Relaxed surfaces of TiHf2Pt3Zn3 (Cmcm)

Miller indices refer to the conventional cell with roughly a = 4.3 Å, b = 8.9 Å, c = 15.6 Å. A slab's termination, or an adsorbate's site, needn't be the most stable one. Unless it was free, the lattice is the bulk crystal's, which may come from another functional.

A (001) slab (8 Hf, 12 Pt, 4 Ti and 12 Zn atoms), relaxed in r2SCAN with the first 14 atoms held:
36
Lattice="4.315 0 0 0 8.8513 0 0 0 30.569" pbc="T T F"
Zn 0 0 12.666
Zn 2.158 4.426 12.666
Pt 2.158 1.004 14.038
Hf 0 2.654 13.957
Pt 0 5.43 14.038
Hf 2.158 7.08 13.957
Zn 0 0.019 15.284
Zn 2.158 4.445 15.284
Ti 2.158 1.889 16.558
Pt 0 3.489 16.558
Ti 0 6.315 16.558
Pt 2.158 7.915 16.558
Zn 0 0.019 17.831
Zn 2.158 4.445 17.831
Zn 0 8.63 7.743
Pt 0 5.792 8.721
Pt 2.158 1.078 8.755
Ti 0 2.594 8.895
Ti 2.158 7.197 8.943
Zn 2.158 4.338 9.568
Zn 0 0.16 10.179
Hf 2.158 1.842 11.32
Pt 0 3.491 11.317
Hf 0 6.2 11.293
Pt 2.158 7.886 11.372
Pt 0 5.427 19.05
Pt 2.158 0.962 19.052
Hf 0 2.607 19.198
Hf 2.158 7.081 19.216
Zn 2.158 4.29 20.353
Zn 0 0.013 20.721
Hf 0 6.027 21.639
Hf 2.158 1.65 21.662
Pt 0 3.273 21.83
Pt 2.158 7.597 21.807
Zn 2.158 4.417 22.883

A (001) slab (4 Hf, 6 Pt, 2 Ti and 6 Zn atoms), relaxed in r2SCAN with the first 6 atoms held:
18
Lattice="4.315 0 0 2.1575 4.4257 0 0 0 29.3224" pbc="T T F"
Zn 0 0 12.666
Pt 2.158 1.004 14.038
Hf 4.315 2.654 13.957
Zn 4.315 0.019 15.284
Ti 2.158 1.889 16.558
Pt 4.315 3.489 16.558
Zn 2.158 4.274 7.662
Pt 2.158 1.152 8.657
Ti 4.315 2.668 8.853
Zn 4.315 0.087 10.097
Hf 2.158 1.765 11.297
Pt 4.315 3.434 11.329
Zn 2.158 4.387 17.872
Pt 2.158 0.953 19.063
Hf 4.315 2.58 19.155
Zn 4.315 0.014 20.672
Hf 2.158 1.672 21.617
Pt 4.315 3.261 21.673

A (130) slab (20 Hf, 30 Pt, 10 Ti and 30 Zn atoms), relaxed in r2SCAN:
90
Lattice="7.8409 0 0 0 15.569 0 0 0 25.6317" pbc="T T F"
Pt 2.805 1.374 7.543
Pt 2.805 6.411 7.543
Pt 2.846 11.677 7.67
Zn 0.539 2.652 7.79
Zn 0.539 5.133 7.79
Zn 0.533 7.806 7.756
Zn 0.567 10.346 7.829
Zn 0.567 13.007 7.829
Zn 0.533 15.547 7.756
Hf 5.523 1.322 7.852
Hf 5.523 6.463 7.852
Ti 5.543 11.677 7.926
Hf 3.398 9.056 8.195
Hf 3.398 14.297 8.195
Ti 3.462 3.892 8.325
Pt 6.14 9.107 8.345
Pt 6.14 14.247 8.345
Pt 6.159 3.892 8.453
Hf 2.15 1.315 10.006
Pt 7.273 1.375 9.967
Pt 7.273 6.41 9.967
Hf 2.15 6.469 10.006
Ti 2.08 11.677 9.982
Pt 7.262 11.677 9.957
Zn 4.937 0.008 10.376
Zn 4.945 2.616 10.419
Zn 4.945 5.169 10.419
Zn 4.937 7.777 10.376
Zn 4.926 10.403 10.357
Zn 4.926 12.95 10.357
Hf 7.743 9.071 10.644
Hf 7.743 14.282 10.644
Pt 2.638 3.892 10.829
Ti 7.827 3.892 10.761
Pt 2.614 9.129 10.755
Pt 2.614 14.224 10.755
Pt 3.735 1.366 12.41
Pt 3.735 6.419 12.41
Pt 3.737 11.677 12.393
Ti 6.432 11.677 12.488
Hf 6.477 1.283 12.57
Hf 6.477 6.502 12.57
Zn 1.434 0 12.816
Zn 1.434 7.784 12.816
Zn 1.427 10.402 12.78
Zn 1.427 12.951 12.78
Zn 1.441 2.618 12.852
Zn 1.441 5.167 12.852
Ti 4.277 3.892 13.144
Hf 4.232 9.067 13.062
Hf 4.232 14.286 13.062
Pt 6.972 3.892 13.239
Pt 6.974 9.15 13.222
Pt 6.974 14.203 13.222
Pt 0.23 11.677 14.802
Pt 0.253 1.345 14.876
Pt 0.253 6.44 14.876
Ti 2.882 11.677 14.87
Hf 2.966 1.287 14.988
Hf 2.966 6.497 14.988
Zn 5.763 10.4 15.213
Zn 5.763 12.953 15.213
Zn 5.783 2.619 15.274
Zn 5.783 5.165 15.274
Zn 5.772 7.792 15.256
Zn 5.772 15.561 15.256
Ti 0.788 3.892 15.65
Hf 0.718 9.1 15.626
Hf 0.718 14.254 15.626
Pt 3.446 3.892 15.675
Pt 3.436 9.159 15.665
Pt 3.436 14.194 15.665
Pt 4.549 11.677 17.179
Pt 4.569 1.322 17.287
Pt 4.569 6.462 17.287
Ti 7.247 11.677 17.307
Hf 7.311 1.272 17.437
Hf 7.311 6.513 17.437
Ti 5.166 3.892 17.706
Zn 2.301 2.562 17.803
Zn 2.301 5.223 17.803
Hf 5.186 9.106 17.78
Zn 2.329 10.436 17.841
Zn 2.329 12.917 17.841
Hf 5.186 14.247 17.78
Zn 2.335 0.021 17.876
Zn 2.335 7.763 17.876
Pt 0.022 3.892 17.961
Pt 0.063 9.158 18.089
Pt 0.063 14.195 18.089

A (010) slab (12 Hf, 18 Pt, 6 Ti and 18 Zn atoms), relaxed in r2SCAN with the first 18 atoms held:
54
Lattice="4.315 0 0 0 15.569 0 0 0 27.36" pbc="T T F"
Pt 2.158 3.892 11.926
Pt 2.158 9.157 11.993
Pt 2.158 14.197 11.993
Hf 2.158 1.292 12.761
Hf 2.158 6.493 12.761
Ti 2.158 11.677 12.878
Ti 0 3.892 13.526
Hf 0 9.076 13.644
Hf 0 14.277 13.644
Pt 0 1.372 14.411
Pt 0 6.412 14.411
Pt 0 11.677 14.479
Zn 2.158 0 15.415
Zn 2.158 2.619 15.395
Zn 2.158 5.166 15.395
Zn 2.158 7.784 15.415
Zn 2.158 10.403 15.434
Zn 2.158 12.95 15.434
Pt 0 9.166 7.614
Pt 0 14.187 7.614
Pt 0 3.892 7.889
Hf 0 1.243 8.349
Hf 0 6.541 8.349
Ti 0 11.677 8.57
Hf 2.158 9.106 9.13
Hf 2.158 14.248 9.13
Ti 2.158 3.892 9.228
Pt 2.158 1.299 9.922
Pt 2.158 6.485 9.922
Pt 2.158 11.677 10.024
Zn 0 2.598 10.957
Zn 0 5.186 10.957
Zn 0 7.799 10.993
Zn 0 10.406 11.041
Zn 0 12.947 11.041
Zn 0 15.555 10.993
Pt 0 3.892 16.354
Pt 0 9.138 16.429
Pt 0 14.216 16.429
Hf 0 1.304 17.233
Hf 0 6.481 17.233
Ti 0 11.677 17.294
Ti 2.158 3.892 17.976
Hf 2.158 9.066 18.106
Hf 2.158 14.287 18.106
Pt 2.158 11.677 18.823
Pt 2.158 1.359 18.887
Pt 2.158 6.425 18.887
Zn 0 2.677 19.672
Zn 0 5.108 19.672
Zn 0 7.83 19.738
Zn 0 10.341 19.686
Zn 0 13.012 19.686
Zn 0 15.524 19.738

A (131) slab (20 Hf, 30 Pt, 10 Ti and 30 Zn atoms), relaxed in r2SCAN with the first 33 atoms held:
90
Lattice="7.8409 0 0 3.562 15.7583 0 0 0 26.8452" pbc="T T F"
Zn 4.985 11.668 11.285
Pt 7.344 15.669 11.534
Hf 7.777 12.939 11.748
Zn 4.996 14.253 11.706
Hf 10.056 15.567 11.664
Pt 10.489 12.837 11.878
Zn 1.445 1.079 12.126
Pt 3.782 4.889 12.313
Zn 1.445 3.595 12.52
Hf 6.494 4.947 12.468
Ti 4.281 2.287 12.645
Pt 6.965 2.271 12.747
Zn 1.434 6.185 12.909
Pt 3.743 10.099 13.071
Ti 6.428 10.083 13.173
Zn 9.264 8.775 13.298
Hf 4.215 7.424 13.35
Pt 6.927 7.481 13.505
Zn 9.264 11.291 13.691
Pt 3.782 15.292 13.94
Zn 9.275 13.876 14.112
Hf 6.494 15.19 14.07
Hf 4.215 12.562 14.154
Pt 6.927 12.46 14.284
Zn 5.724 0.703 14.533
Pt 8.061 4.513 14.719
Zn 5.724 3.219 14.926
Hf 2.932 4.57 14.874
Ti 0.719 1.911 15.051
Pt 3.403 1.895 15.153
Zn 5.713 5.809 15.315
Pt 8.022 9.723 15.477
Ti 2.866 9.707 15.579
Pt 2.846 5.62 7.514
Zn 8.546 4.031 7.659
Hf 5.561 5.666 7.851
Ti 3.592 3.159 7.996
Zn 8.453 6.976 7.978
Pt 6.223 3.06 8.169
Zn 8.443 9.502 8.357
Pt 2.884 10.827 8.424
Hf 3.437 8.158 8.556
Ti 5.557 10.78 8.65
Pt 6.189 8.197 8.698
Zn 8.451 12.117 8.781
Zn 8.436 14.601 9.114
Pt 7.2 0.321 9.153
Hf 2.054 0.175 9.363
Hf 3.417 13.348 9.372
Zn 4.818 1.313 9.49
Pt 6.166 13.231 9.486
Pt 7.315 5.297 9.902
Hf 2.199 5.342 9.971
Zn 4.98 3.911 10.224
Pt 2.643 2.649 10.338
Ti 7.826 2.67 10.263
Zn 4.966 6.551 10.516
Pt 7.286 10.472 10.667
Ti 9.938 10.459 10.696
Zn 4.953 9.154 10.88
Hf 7.767 7.799 10.978
Pt 2.632 7.852 11.092
Zn 5.731 8.39 15.687
Hf 8.515 7.042 15.875
Pt 3.4 7.098 15.936
Zn 5.732 10.917 16.07
Pt 8.087 14.918 16.379
Zn 5.768 13.489 16.495
Hf 10.819 14.794 16.454
Hf 8.519 12.153 16.646
Pt 3.395 12.047 16.679
Zn 2.195 0.36 17.037
Pt 4.508 4.177 17.128
Ti 5.123 1.587 17.322
Hf 7.254 4.212 17.276
Pt 7.725 1.551 17.446
Zn 2.184 2.915 17.423
Pt 4.498 9.339 17.816
Zn 2.281 5.396 17.906
Ti 7.214 9.339 17.937
Hf 5.132 6.713 18.028
Pt 7.848 6.735 18.318
Zn 2.276 8.029 18.289
Zn 10.101 10.489 18.65
Pt 4.54 14.433 18.662
Hf 5.118 11.796 18.788
Hf 7.283 14.373 18.83
Pt 7.841 11.737 19.078
Zn 10.132 13.127 19.136
Zn 9.994 15.703 19.119

A (023) slab (16 Hf, 24 Pt, 8 Ti and 24 Zn atoms), relaxed in r2SCAN with the first 27 atoms held:
72
Lattice="4.315 0 0 2.1575 20.4614 0 0 0 27.9684" pbc="T T F"
Pt 4.315 12.184 12.423
Pt 2.158 19.106 12.425
Pt 2.158 5.351 12.523
Zn 2.158 10.595 12.522
Zn 4.315 3.763 12.582
Pt 4.315 9.008 12.581
Zn 4.315 17.41 12.552
Pt 2.158 2.174 12.681
Pt 2.158 15.714 12.679
Ti 2.158 13.223 13.64
Hf 4.315 6.483 13.726
Hf 4.315 20.115 13.734
Zn 4.315 1.826 14.235
Zn 2.158 8.615 14.236
Zn 4.315 15.405 14.237
Hf 4.315 10.747 14.745
Hf 2.158 17.576 14.738
Ti 2.158 4.008 14.831
Pt 2.158 1.516 15.793
Pt 2.158 15.056 15.79
Zn 2.158 6.635 15.95
Pt 4.315 8.222 15.89
Pt 2.158 11.88 15.949
Zn 4.315 13.467 15.889
Zn 2.158 20.282 15.919
Pt 4.315 5.046 16.049
Pt 4.315 18.586 16.046
Zn 2.158 2.966 7.585
Zn 4.315 9.866 7.615
Zn 2.158 16.891 7.626
Hf 4.315 4.896 8.191
Hf 2.158 11.779 8.167
Ti 4.315 18.596 8.402
Pt 2.158 9.304 9.05
Pt 4.315 16.095 8.96
Pt 4.315 2.378 9.065
Zn 2.158 14.543 9.099
Zn 2.158 0.844 9.202
Pt 2.158 6.079 9.167
Zn 4.315 7.721 9.171
Pt 4.315 12.858 9.224
Pt 2.158 19.706 9.26
Hf 2.158 3.593 10.334
Ti 4.315 10.413 10.266
Hf 2.158 17.228 10.376
Zn 4.315 5.743 10.893
Zn 2.158 12.569 10.886
Zn 4.315 19.423 10.916
Ti 4.315 1.104 11.445
Hf 2.158 7.853 11.384
Hf 4.315 14.692 11.369
Ti 4.315 16.133 16.951
Hf 4.315 2.546 17.081
Hf 2.158 9.395 17.057
Zn 2.158 4.676 17.599
Zn 4.315 11.484 17.603
Zn 2.158 18.255 17.585
Hf 2.158 0.014 18.165
Ti 4.315 6.886 18.248
Hf 2.158 13.676 18.161
Pt 4.315 17.968 19.229
Pt 4.315 4.435 19.26
Pt 2.158 7.979 19.303
Pt 2.158 11.191 19.333
Pt 4.315 14.875 19.25
Pt 4.315 1.171 19.367
Zn 2.158 16.355 19.443
Zn 2.158 2.715 19.457
Zn 4.315 9.486 19.463
Ti 2.158 19.13 20.066
Hf 2.158 5.572 20.262
Hf 4.315 12.413 20.258
